Relaxed point defects in VN (P-6m2)

Each is one defect in a periodic cell, named by the atoms that it adds and removes. Nearby atoms may have rearranged, and its site needn't be the most stable one. Unless it was free, the lattice is the bulk crystal's, which may come from another functional.

One interstitial He atom (HeN32V32), relaxed in r2SCAN with the lattice free:
65
Lattice="-6.8488 -2.375 -5.2646 8.2164 -4.7437 10.5292 -13.6977 -4.7501 0" pbc="T T T"
N -15.062 -5.536 -3.936
N -8.239 -3.179 -3.936
V -15.064 -7.126 -2.622
V -10.955 -4.751 -2.617
V -8.215 -4.751 -2.622
V -4.106 -2.376 -2.627
N -16.437 -7.916 -1.31
N -15.087 -5.554 -1.308
N -12.328 -5.578 -1.319
N -9.569 -5.551 -1.309
N -8.213 -3.161 -1.309
N -5.481 -3.16 -1.31
V -12.329 -7.139 0.01
V -10.838 -4.819 0.01
V -8.203 -4.746 0.01
V -5.483 -4.729 0.01
V -2.735 -4.734 0.01
V -4.111 -2.373 0.01
V -1.379 -2.385 0.01
V -0.12 -0.069 0.01
N -13.697 -7.919 1.327
N -10.961 -7.921 1.329
N -12.328 -5.578 1.339
N -9.569 -5.552 1.33
N -6.851 -5.535 1.327
N -4.109 -5.515 1.329
N -5.481 -3.16 1.331
N -2.739 -3.166 1.33
V -10.961 -9.493 2.647
V -9.585 -7.124 2.642
V -6.853 -7.119 2.644
V -4.112 -7.118 2.638
V -5.483 -4.747 2.643
V -2.736 -4.749 2.643
V -0.004 -4.744 2.641
V 1.366 -2.372 2.642
N -12.363 -10.268 3.946
N -10.958 -7.89 3.956
N -8.215 -7.911 3.958
N -5.48 -7.912 3.954
N -6.848 -5.544 3.958
N -4.112 -5.546 3.956
N -1.376 -5.538 3.958
N -0.002 -3.16 3.958
He -10.96 -11.077 5.272
V -8.207 -9.486 5.275
V -5.48 -9.489 5.275
V -6.85 -7.121 5.275
V -4.114 -7.123 5.275
V -1.389 -7.127 5.275
V -2.735 -4.762 5.275
V -0.014 -4.739 5.275
V 2.738 -4.607 5.275
N -9.558 -10.268 6.604
N -8.215 -7.911 6.591
N -5.48 -7.912 6.596
N -2.747 -7.913 6.595
N -1.376 -5.538 6.591
N 1.335 -5.518 6.604
V -5.484 -9.494 7.912
V -1.374 -7.117 7.907
V 1.365 -7.119 7.902
V 5.475 -4.742 7.907
N -2.709 -7.893 9.21
N 4.102 -5.538 9.219

One N vacancy (N35V36), relaxed in r2SCAN:
71
Lattice="8.182 4.7239 0 -8.182 4.7239 0 2.7273 4.7239 7.902" pbc="T T T"
V 4.093 2.363 0.002
V -5.463 4.729 0.002
V -2.729 4.725 0.002
V 0 4.714 0.002
V 2.729 4.725 0.001
V 5.464 4.729 0.002
V -1.364 7.084 0.002
V 1.364 7.084 0.001
V 4.089 7.087 0.001
N -4.095 3.939 1.317
N -1.354 3.91 1.317
N 1.354 3.91 1.317
N 4.095 3.939 1.317
N -5.483 6.304 1.317
N -2.727 6.298 1.317
N 0 6.294 1.317
N 2.727 6.298 1.317
N 5.483 6.304 1.317
N -1.345 8.682 1.317
N 1.345 8.682 1.317
V -2.729 4.725 2.633
V 0 4.714 2.632
V 2.729 4.725 2.632
V 5.463 4.729 2.632
V -4.089 7.087 2.633
V -1.364 7.084 2.633
V 1.364 7.084 2.632
V 4.089 7.087 2.632
V 2.718 9.453 2.632
V 1.38 2.371 2.659
V 6.802 7.095 2.659
V 0 9.429 2.659
N -2.727 6.298 3.95
N 8.182 6.298 3.921
N 1.369 3.939 3.953
N 4.095 3.939 3.952
N -5.451 6.301 3.952
N 0 6.294 3.952
N 2.727 6.298 3.951
N 5.45 6.302 3.953
N -1.363 8.655 3.952
N 1.363 8.655 3.953
N 4.087 8.663 3.952
N 6.814 8.662 3.952
V 0 4.724 5.268
V 2.728 4.726 5.267
V -4.09 7.085 5.268
V -1.365 7.085 5.268
V 1.365 7.084 5.267
V 4.088 7.085 5.267
V 6.821 7.085 5.269
V -2.727 9.448 5.268
V 2.727 9.448 5.268
V 5.455 9.449 5.268
V -0.001 9.45 5.269
V 1.362 11.807 5.269
N -0.004 6.301 6.584
N 2.727 6.298 6.615
N 5.459 6.302 6.583
N -4.091 8.655 6.584
N -1.367 8.663 6.584
N 1.358 8.662 6.583
N 4.096 8.662 6.584
N 6.822 8.663 6.584
N 9.547 8.655 6.583
N 0 11.022 6.585
N 2.727 11.018 6.584
N 5.455 11.022 6.586
V 1.348 7.095 7.877
V 4.107 7.095 7.877
V -5.455 9.429 7.877
